Relaxed structures: amorphous Si87Y13 oxynitride with 54% N

A learned potential made each cell by melting and quenching, and DFT then relaxed it at 0 K.

A cell of the glass, with its volume free (N33O28Si35Y5), relaxed in r2SCAN+rVV10:
101
Lattice="10.8529 0 0 0 10.8529 0 0 0 10.8529" pbc="T T T"
Si 0.886 0.809 0.429
N 10.074 0.697 0.463
N 2.206 5.027 0.488
O 4.131 7.197 0.507
Y 3.565 2.929 1.198
N 2.84 9.425 1.25
Si 6.591 1.641 1.389
N 8.142 4.827 1.356
Si 3.974 8.264 1.697
O 7.663 0.468 1.794
N 5.042 1.104 1.814
Si 9.266 0.74 1.923
O 10.813 4.317 1.936
Si 1.283 5.254 1.914
O 1.505 0.723 2.007
N 4.911 4.844 2
O 9.384 2.286 2.338
Si 6.593 4.605 2.251
O 0.779 6.779 2.306
O 5.269 9.075 2.258
O 6.769 2.97 2.368
Si 9.301 3.883 2.407
Si 2.232 10.281 2.659
Si 5.078 10.654 2.833
N 3.335 7.408 3.049
O 9.757 10.489 2.985
Si 3.904 5.654 3.101
N 2.349 4.814 3.262
Si 1.612 7.609 3.438
O 6.953 5.491 3.611
N 1.151 9.247 3.604
N 3.574 10.633 3.749
N 8.999 3.975 4.092
O 6.136 10.318 4.114
Si 10.537 9.935 4.278
N 4.648 5.887 4.631
Si 1.722 5.184 4.879
O 1.472 6.809 4.85
Si 6.179 5.181 5.013
Y 4.635 8.541 4.963
Si 8.121 2.952 5.169
O 10.703 0.338 5.313
N 8.109 1.233 5.282
N 6.491 3.531 5.286
O 0.381 4.442 5.318
Si 6.62 0.357 5.421
Si 3.637 0.632 5.419
Si 9.67 4.816 5.418
O 9.455 6.421 5.355
N 9.416 9.166 5.382
O 7.011 7.568 5.488
N 5.253 1.276 5.749
N 2.525 1.878 5.695
Si 8.675 7.736 5.912
N 2.781 4.775 6.111
Si 8.969 10.731 6.196
Si 4.114 5.773 6.271
N 3.66 10.035 6.366
Si 5.735 2.691 6.576
N 8.84 3.848 6.574
Si 2.827 3.196 6.736
N 5.812 5.648 6.749
N 7.236 10.212 6.658
O 3.581 7.252 6.769
Y 0.834 1.159 7.146
Si 6.63 7.085 7.105
O 4.398 3.293 7.216
O 9.662 0.25 7.621
N 8.244 7.385 7.586
N 5.63 8.189 7.92
N 6.773 2.632 8.016
N 1.859 3.108 8.141
Si 6.496 9.733 8.143
Si 3.716 10.391 8.057
Si 8.336 3.522 8.193
Si 4.024 7.678 8.342
N 2.631 0.688 8.437
O 5.297 10.826 8.516
O 0.596 5.856 8.567
O 9.586 2.693 8.881
O 3.695 6.267 9.124
N 3.314 9.025 9.073
Si 8.432 8.081 9.195
Si 2.734 2.105 9.289
O 8.119 4.701 9.323
N 7.66 9.557 9.33
O 10.056 8.17 9.398
Si 5.839 2.283 9.458
Y 8.696 0.686 9.636
Y 0.482 3.972 9.681
Si 0.195 6.92 9.686
N 4.272 2.595 9.9
O 7.843 7.018 10.329
O 1.196 10.338 10.349
N 1.601 7.533 10.443
Si 2.231 9.127 10.456
N 6.946 1.95 10.615
Si 2.897 6.381 10.579
N 1.718 2.173 10.7
Si 8.496 5.571 10.687
O 10.135 5.844 10.671

A cell of the glass, with its volume free (N33O28Si35Y5), relaxed in r2SCAN+rVV10:
101
Lattice="10.8321 0 0 0 10.8321 0 0 0 10.8321" pbc="T T T"
N 8.276 3.466 0.105
O 8.827 9.8 0.182
O 0.787 7.91 0.333
Si 1.97 10.688 0.251
N 3.433 7.083 0.381
Si 4.422 5.687 0.535
N 7.787 7.611 0.832
Si 7.412 9.249 0.776
O 10.121 1.102 0.984
Si 0.046 4.975 1.037
O 5.131 2.811 1.106
Y 2.829 3.071 1.241
Si 1.96 7.177 1.218
O 0.443 3.348 1.347
O 7.398 1.47 1.629
N 1.499 5.552 1.63
Si 7.889 3.035 1.72
N 9.467 5.628 1.667
O 1.5 10.678 1.802
O 4.496 5.107 2.069
Si 8.617 7.012 2.106
Si 10.517 2.117 2.171
O 7.194 9.826 2.288
Si 5.372 3.744 2.443
O 9.242 2.939 2.708
Si 7.022 0.488 2.85
N 6.974 4.002 2.764
O 1.886 7.607 2.812
Si 1.441 6.083 3.312
Si 1.505 0.12 3.363
O 5.558 0.75 3.462
N 0.506 1.564 3.568
N 4.149 2.991 3.578
N 8.501 7.261 3.717
O 2.736 5.361 3.93
Y 8.999 4.827 4.047
N 2.982 0.405 4.11
O 8.016 0.847 4.081
O 0.16 5.683 4.134
O 1.009 9.658 4.186
Si 4.36 1.377 4.302
Si 3.196 4.003 4.594
Si 8.474 8.36 4.988
O 7.166 9.41 5.172
Si 0.448 2.202 5.282
N 9.524 9.748 5.267
Si 8.156 10.727 5.38
N 1.958 3.079 5.459
Si 0.301 9.726 5.647
Si 2.794 0.182 5.807
N 9.978 3.157 5.797
N 3.973 4.452 6.017
N 4.257 1.127 6.071
O 8.002 4.976 6.103
O 5.895 6.518 6.083
N 1.033 0.59 6.21
N 8.701 7.451 6.415
O 3.257 7.056 6.494
O 2.893 9.583 6.54
Si 4.455 5.955 6.636
N 0.616 8.252 6.553
O 8.137 0.807 6.69
Si 7.387 6.4 6.801
Si 2.722 3.627 6.875
Si 9.176 4.129 6.984
Si 2.266 8.177 7.121
Si 10.157 7.248 7.299
N 10.232 5.513 7.616
Si 4.734 1.415 7.742
N 1.973 4.648 8.082
Si 7.555 0.77 8.211
N 3.484 2.665 8.156
N 6.241 1.855 8.313
N 4.614 5.503 8.297
N 8.31 3.751 8.397
N 7.209 6.564 8.434
O 6.981 10.064 8.354
O 4.47 10.817 8.564
Y 1.313 1.39 8.666
Si 0.396 4.644 8.743
N 2.104 8.122 8.83
O 10.184 7.894 8.878
Si 3.435 4.426 8.95
N 10.808 3.026 9.107
Si 5.703 6.599 9.14
N 4.941 8.17 9.107
Si 5.61 9.756 9.197
N 8.881 1.087 9.343
Si 9.122 2.823 9.52
Si 0.645 8.563 9.66
Y 6.155 3.437 9.899
Si 3.451 8.314 9.98
N 0.485 10.324 10.005
O 0.032 5.328 10.238
Y 8.423 5.89 10.173
Si 9.731 0.159 10.527
N 3.554 4.396 10.563
N 5.928 5.756 10.61
O 2.184 1.459 10.727
O 6.178 9.863 10.74
N 3.208 9.733 10.752

A cell of the glass, with its volume free (N33O28Si35Y5), relaxed in r2SCAN+rVV10:
101
Lattice="10.638 0 0 0 10.638 0 0 0 10.638" pbc="T T T"
O 8.172 7.848 0.235
N 0.681 9.219 0.226
Si 0.087 0.217 0.44
N 1.304 1.507 0.556
N 3.914 5.403 0.679
N 9.702 5.652 0.787
Si 2.286 5.852 0.832
O 3.579 8.124 0.793
Y 7.749 2.093 0.993
N 9.227 0.454 1.13
Si 4.699 9.169 1.222
Si 4.786 1.424 1.446
Si 8.747 6.92 1.529
N 3.649 2.685 1.587
N 1.596 4.37 1.554
N 3.884 10.598 1.609
Si 0.665 8.409 1.835
Si 1.765 2.543 1.934
Si 4.142 4.241 1.977
N 1.383 6.844 1.981
O 5.775 4.16 2.091
Si 0.367 5.451 2.077
O 6.202 1.198 2.268
N 9.656 8.117 2.305
O 5.838 8.65 2.291
N 7.401 6.314 2.395
N 8.33 3.621 2.471
O 0.224 2.7 2.72
O 1.429 9.552 2.717
Y 8.267 9.936 2.686
Si 7.105 4.659 2.86
Si 2.7 10.555 2.9
O 2.168 1.397 3.15
Si 6.346 7.392 3.132
Si 9.723 3.544 3.434
O 3.548 4.573 3.543
N 10.248 5.238 3.594
O 5.18 6.564 3.851
O 3.567 9.883 4.095
O 7.219 8.231 4.249
N 6.763 4.63 4.632
N 9.236 10.635 4.601
N 9.173 2.91 4.903
Si 0.072 6.251 4.918
Si 2.848 4.735 4.997
N 0.179 7.982 5.14
Si 5.63 5.778 5.237
O 1.673 5.863 5.158
Si 8.839 1.348 5.535
Si 7.691 3.501 5.507
Si 9.755 9.324 5.597
O 2.26 3.377 5.671
Si 3.897 9.784 5.656
Si 6.714 8.536 5.788
O 5.529 9.662 5.837
O 7.238 1.95 5.93
N 4.178 5.318 6.103
O 9.598 5.924 6.091
N 5.885 7.113 6.325
N 3.16 8.328 6.297
O 3.247 0.435 6.352
Si 1.35 8.326 6.454
N 8.173 9.077 6.47
N 0.447 9.822 6.745
Si 4.24 7.07 6.928
O 7.909 4.188 7.013
O 9.327 1.107 7.105
Si 1.537 3.433 7.188
N 10.588 3.66 7.231
Si 9.475 4.801 7.252
N 4.56 2.542 7.443
Si 4.173 4.147 7.722
Si 3.479 1.268 7.755
N 1.164 7.379 7.827
Si 10.268 0.074 7.911
N 2.522 4.627 7.983
Si 7.777 9.645 8.053
N 1.951 2.046 8.196
Y 6.678 2.697 8.326
N 6.875 0.347 8.519
Si 2.166 6.186 8.54
N 3.854 6.88 8.627
O 7.108 8.249 8.596
O 9.306 9.601 8.712
N 5.346 4.608 8.831
O 9.35 5.514 8.781
N 3.934 0.055 8.881
O 0.032 0.811 9.328
Si 5.504 0.132 9.5
Y 10.245 7.529 9.544
Si 1.032 2.18 9.648
Y 2.722 8.872 9.64
Si 4.794 5.806 9.849
O 0.136 3.517 9.941
O 8.163 3.53 9.992
Si 9.477 4.484 10.116
N 1.574 6.423 10.065
Si 6.721 8.069 10.137
O 6.006 6.691 10.441
O 5.574 1.518 10.51
N 5.778 9.42 10.548

A cell of the glass, with its volume free (N32O27Si33Y6), relaxed in r2SCAN+rVV10:
98
Lattice="10.6513 0 0 0 10.6513 0 0 0 10.6513" pbc="T T T"
N 7.94 2.478 0.178
N 8.605 10.323 0.279
N 1.007 0.516 0.354
Si 0.119 5.53 0.396
Si 3.977 8.327 0.524
Y 0.003 9.288 0.498
N 2.173 2.6 0.599
Y 5.829 3.232 0.847
Si 2.941 4.145 0.954
Si 7.957 1.101 1.108
O 2.411 7.987 1.122
O 3.791 0.629 1.225
Si 7.862 5.757 1.288
N 1.619 5.325 1.361
N 7.108 7.316 1.414
Si 2.242 0.965 1.475
N 9.517 5.901 1.515
N 6.376 1.006 1.666
N 5.017 8.966 1.742
Si 5.09 0.039 2.029
Y 0.34 2.867 1.99
N 4.071 3.972 2.221
Si 1.907 6.807 2.236
O 8.956 1.934 2.372
N 7.309 4.541 2.509
Si 6.18 8.058 2.638
N 1.482 0.777 2.931
Si 8.446 3.305 3.209
Si 9.807 5.929 3.239
O 3.135 6.862 3.229
N 0.497 7.11 3.196
O 4.655 0.188 3.572
N 9.877 4.195 3.611
N 5.646 6.706 3.655
Si 3.746 3.622 3.83
N 6.932 9.037 3.844
Si 6.932 5.635 3.91
N 2.155 3.095 4.033
N 8.361 6.583 4.009
Si 1.861 1.43 4.43
O 7.674 2.613 4.433
Si 4.139 6.664 4.448
N 4.937 2.654 4.699
O 4.024 4.991 4.848
Si 0.436 7.855 4.814
Si 8.161 8.167 4.752
Si 4.637 0.985 4.951
N 9.678 8.756 5.035
O 4.456 8.735 5.084
Si 6.44 3.168 5.315
O 6.642 4.775 5.262
Si 6.016 9.273 5.319
O 3.08 0.871 5.423
N 1.568 8.918 5.444
O 0.582 1.505 5.468
O 0.06 6.261 5.501
Y 0.609 3.743 5.61
N 5.787 0.19 5.963
N 3.314 6.888 5.976
Si 3.064 8.583 6.073
O 8.508 0.603 6.235
N 7.133 8.324 6.229
Y 10.393 10.311 6.484
Si 3.57 5.345 6.575
O 6.55 2.483 6.783
O 2.584 4.072 6.78
Si 7.097 0.882 6.887
Si 10.155 6.11 7.09
O 3.4 9.407 7.448
N 10.445 4.561 7.512
O 8.661 6.637 7.47
O 0.472 7.265 7.657
Si 7.893 8.033 7.735
N 4.631 5.289 7.863
O 8.973 9.288 8.192
Y 4.101 3.078 8.299
O 8.641 2.944 8.377
N 7.189 0.619 8.616
O 0.51 2.209 8.712
Si 10.105 3.55 8.808
O 2.735 0.968 8.914
Si 2.782 9.918 8.874
Si 1.243 7.543 9.014
O 2.586 6.668 9.073
N 1.276 9.214 9.157
Si 7.467 2.251 9.263
O 5.939 2.861 9.301
Si 4.007 5.858 9.344
N 7.112 8.277 9.278
Si 7.909 9.915 9.421
Si 1.499 1.665 9.878
O 3.815 9.457 10.028
N 3.782 4.391 10.17
N 10.451 4.096 10.348
O 0.246 7.014 10.251
O 7.191 5.57 10.419
N 4.796 6.999 10.416
Si 6.505 7.152 10.436

A cell of the glass, with its volume free (N33O28Si35Y5), relaxed in r2SCAN+rVV10:
101
Lattice="10.5491 0 0 0 10.5491 0 0 0 10.5491" pbc="T T T"
Si 9.694 0.449 0.042
Si 4.335 0.338 0.326
N 4.239 9.156 0.343
O 5.414 6.774 0.4
Si 1.598 1.058 0.461
N 2.445 5.223 0.498
Si 2.659 8.576 0.705
Si 7.804 8.818 0.693
Si 6.902 0.986 0.791
Y 3.792 3.357 1.064
Si 6.794 6.093 1.104
N 1.793 9.956 1.115
O 0.045 6.48 1.309
O 1.761 2.414 1.406
N 8.745 3.535 1.504
O 7.183 10.073 1.53
N 10.304 0.802 1.597
N 7.926 7.349 1.57
Si 1.583 6.005 1.698
O 4.24 1.019 1.845
N 6.378 2.075 2.002
O 2.48 7.486 1.978
Si 9.484 7.204 2.292
Si 0.569 10.036 2.322
N 6.479 4.905 2.358
Si 7.376 3.389 2.476
N 10.174 8.687 2.703
Y 10.517 2.804 2.798
N 1.221 4.974 3.015
N 3.863 4.422 3.14
Si 5.323 0.993 3.22
Si 5.277 5.247 3.57
O 5.179 6.85 3.593
N 9.45 6.475 3.844
O 4.428 10.2 3.753
Y 3.71 8.243 3.944
N 1.225 10.118 3.938
O 7.914 2.873 3.984
Si 2.456 4.209 3.99
O 6.698 0.55 4.068
O 4.601 2.103 4.337
Si 0.328 8.703 4.307
Si 0.388 5.682 4.402
N 1.859 2.695 4.577
N 1.403 7.309 4.584
O 10.058 4.174 4.705
Y 2.839 0.653 5.01
Si 7.439 1.633 5.007
N 5.762 4.565 5.111
Si 8.921 7.132 5.337
N 9.503 8.739 5.428
N 1.903 5.008 5.521
O 8.827 0.956 5.577
Si 5.091 3.037 5.659
O 7.395 6.748 5.745
Si 2.197 6.636 5.956
O 3.879 6.681 6.122
O 3.339 9.289 6.114
Si 6.836 5.277 6.224
N 6.374 2.116 6.28
Si 1.835 3.149 6.251
Si 9.693 4.405 6.264
N 10.03 6.133 6.33
Si 9.204 10.13 6.422
O 8.119 4.32 6.596
N 3.69 3.307 6.75
O 1.897 1.536 7.005
N 0.282 3.508 7.147
O 0.106 10.344 7.131
N 1.68 7.565 7.304
Si 4.568 6.477 7.615
Si 2.963 8.743 7.601
N 8.062 9.978 7.649
N 5.979 5.507 7.723
Si 0.147 6.889 7.778
Si 1.181 0.511 8.091
Y 6.891 1.277 8.293
O 9.41 7.698 8.322
Si 3.648 3.788 8.392
N 4.439 7.983 8.381
O 3.38 5.567 8.453
O 2.355 9.967 8.452
Si 0.598 3.999 8.747
N 0.725 5.694 8.843
Si 8.39 8.87 8.863
O 7.551 3.29 9.042
O 2.144 3.427 8.981
Si 6.348 4.489 9.149
N 4.895 3.684 9.5
N 0.499 0.97 9.613
Si 2.173 6.071 9.655
O 9.994 3.635 9.79
N 6.939 8.484 9.756
Si 5.283 8.127 9.945
O 2.177 7.673 9.97
N 5.755 0.771 10.125
O 3.098 1.206 10.229
N 7.404 5.224 10.309
O 8.273 1.311 10.407
Si 8.518 3.88 10.419
N 9.183 9.385 10.35

A cell of the glass, with its volume free (N33O28Si35Y5), relaxed in r2SCAN+rVV10:
101
Lattice="10.5502 0 0 0 10.5502 0 0 0 10.5502" pbc="T T T"
O 2.682 6.778 0.065
Si 8.217 1.728 0.246
Si 0.012 0.874 0.336
O 4.479 2.364 0.295
N 9.335 7.9 0.266
Si 3.635 8.127 0.271
N 5.223 7.291 0.418
Si 5.797 3.311 0.619
N 8.992 0.322 0.827
N 0.982 8.703 0.915
N 7.001 2.31 1.323
N 2.353 3.663 1.423
N 7.527 6.151 1.409
N 1.396 0.832 1.488
N 3.661 9.366 1.538
Si 5.82 6.112 1.582
N 5.146 4.485 1.74
Si 10.204 7.975 1.734
Si 1.964 9.698 1.874
Si 1.759 2.298 2.339
Si 8.394 10.221 2.308
N 10.097 6.421 2.386
N 6.631 10.244 2.461
Si 3.651 4.186 2.589
Si 4.962 9.739 2.746
Si 8.517 6.005 2.823
N 9.51 9.097 2.844
Si 6.911 1.529 2.893
O 0.31 2.742 3.079
O 5.624 6.693 3.072
N 8.504 1.086 3.293
O 8.494 4.457 3.346
Y 0.9 5.031 3.277
O 4.702 0.734 3.394
N 2.991 2.694 3.528
N 1.619 9.186 3.477
N 3.235 5.547 3.558
O 6.648 2.703 4.034
Si 4.314 6.86 4.008
N 4.33 8.639 3.986
Si 9.792 1.812 4.062
O 8.103 6.889 4.138
Si 0.014 9.406 4.158
Si 3.81 1.532 4.525
N 0.131 0.519 4.675
Si 7.796 3.737 4.683
Si 2.85 9.174 4.702
N 2.865 0.297 5.27
N 9.197 2.886 5.282
O 0.922 5.231 5.348
O 10.249 8.459 5.378
Si 7.804 6.445 5.649
O 4.653 6.503 5.59
N 4.421 2.507 5.701
Si 1.342 0.842 5.825
N 7.252 4.87 5.787
O 2.487 8.087 5.796
Y 2.715 4.213 5.97
N 1.204 2.422 6.419
N 6.947 7.651 6.549
Y 0.786 7.076 6.599
Si 10.102 2.688 6.746
Si 5.252 7.48 6.738
O 9.012 6.524 6.904
O 4.727 9.049 6.887
O 6.962 0.011 7.102
Si 5.177 2.45 7.128
O 1.042 10.344 7.11
O 6.839 2.539 7.26
N 9.375 1.255 7.459
O 4.774 3.959 7.692
Si 8.234 7.796 7.747
Si 7.736 1.248 7.807
Si 5.602 10.049 7.804
N 2.504 5.599 7.867
O 4.789 0.976 7.998
O 9.757 3.804 7.963
Si 10.15 10.377 7.978
Y 7.38 4.747 8.115
N 5.069 6.613 8.244
N 9.223 9.034 8.189
Si 4.032 5.247 8.458
Y 2.607 0.273 8.75
N 0.757 7.438 8.859
O 6.044 9.146 9.08
N 7.513 6.954 9.15
O 7.461 1.359 9.392
Si 1.741 6.197 9.353
Si 5.924 7.536 9.449
O 2.267 2.274 9.481
O 3.442 9.035 9.491
N 0.403 10.388 9.537
Si 10.163 3.963 9.616
O 6.46 4.038 9.899
O 3.769 4.596 9.908
O 0.963 4.799 9.886
O 8.998 5.074 9.948
Si 0.077 8.594 9.871
N 9.839 2.477 10.453
Si 3.1 3.219 10.466
Si 8.431 6.525 10.544
